Relaxed point defects in Zr4SiN2 (Cmcm)

Each is one defect in a periodic cell, named by the atoms that it adds and removes. Nearby atoms may have rearranged, and its site needn't be the most stable one. Unless it was free, the lattice is the bulk crystal's, which may come from another functional.

One interstitial O atom (N20OSi10Zr40), relaxed in PBEsol with the lattice free:
71
Lattice="8.4899 -5.4531 0 16.9798 0 0 0 0 11.4106" pbc="T T T"
Zr 6.803 -0.008 0.003
Zr 16.972 -0.008 0.003
Zr 3.398 0 0.079
N 5.111 -1.466 0.712
N 8.507 -1.459 0.713
N 15.269 -1.459 0.713
N 18.665 -1.466 0.712
N 11.888 -1.435 0.747
Zr 6.818 -2.907 1.224
Zr 10.206 -2.904 1.242
Zr 13.569 -2.904 1.242
Zr 16.957 -2.907 1.224
Zr 20.378 -2.905 1.224
Si 8.503 -4.278 2.848
Si 11.888 -4.314 2.848
Si 15.273 -4.278 2.848
Si 18.669 -4.242 2.848
Si 22.086 -4.242 2.848
Zr 1.686 -0.842 2.848
Zr 5.11 -0.842 2.848
Zr 8.504 -0.811 2.848
Zr 11.888 -0.777 2.848
Zr 15.271 -0.811 2.848
Zr 6.818 -2.907 4.473
Zr 10.206 -2.904 4.454
Zr 13.569 -2.904 4.454
Zr 16.957 -2.907 4.473
Zr 20.378 -2.905 4.472
N 11.888 -1.435 4.949
N 5.111 -1.466 4.985
N 8.507 -1.459 4.984
N 15.269 -1.459 4.984
N 18.665 -1.466 4.985
Zr 3.398 0 5.618
Zr 18.677 -5.439 5.707
Zr 22.079 -5.439 5.707
Zr 6.803 -0.008 5.694
Zr 16.972 -0.008 5.694
N 6.816 -3.996 6.405
N 10.204 -4.029 6.398
N 13.572 -4.029 6.398
N 16.96 -3.996 6.405
N 20.378 -3.984 6.399
Zr 8.557 -2.558 6.925
Zr 15.218 -2.558 6.925
Zr 5.122 -2.545 6.913
Zr 11.888 -2.466 6.924
Zr 18.654 -2.545 6.913
Zr 10.147 -4.752 8.554
Zr 13.629 -4.752 8.554
Zr 16.939 -4.586 8.554
Zr 20.378 -4.578 8.554
Zr 23.816 -4.586 8.554
O 11.888 -3.716 8.554
Si 3.398 -1.313 8.554
Si 6.869 -1.28 8.554
Si 16.906 -1.28 8.554
Si 10.166 -1.084 8.554
Si 13.609 -1.084 8.554
Zr 8.557 -2.558 10.182
Zr 15.218 -2.558 10.182
Zr 5.122 -2.545 10.194
Zr 11.888 -2.466 10.183
Zr 18.654 -2.545 10.194
N 6.816 -3.996 10.702
N 10.204 -4.029 10.709
N 13.572 -4.029 10.709
N 16.96 -3.996 10.702
N 20.378 -3.984 10.708
Zr 18.677 -5.439 11.4
Zr 22.079 -5.439 11.4
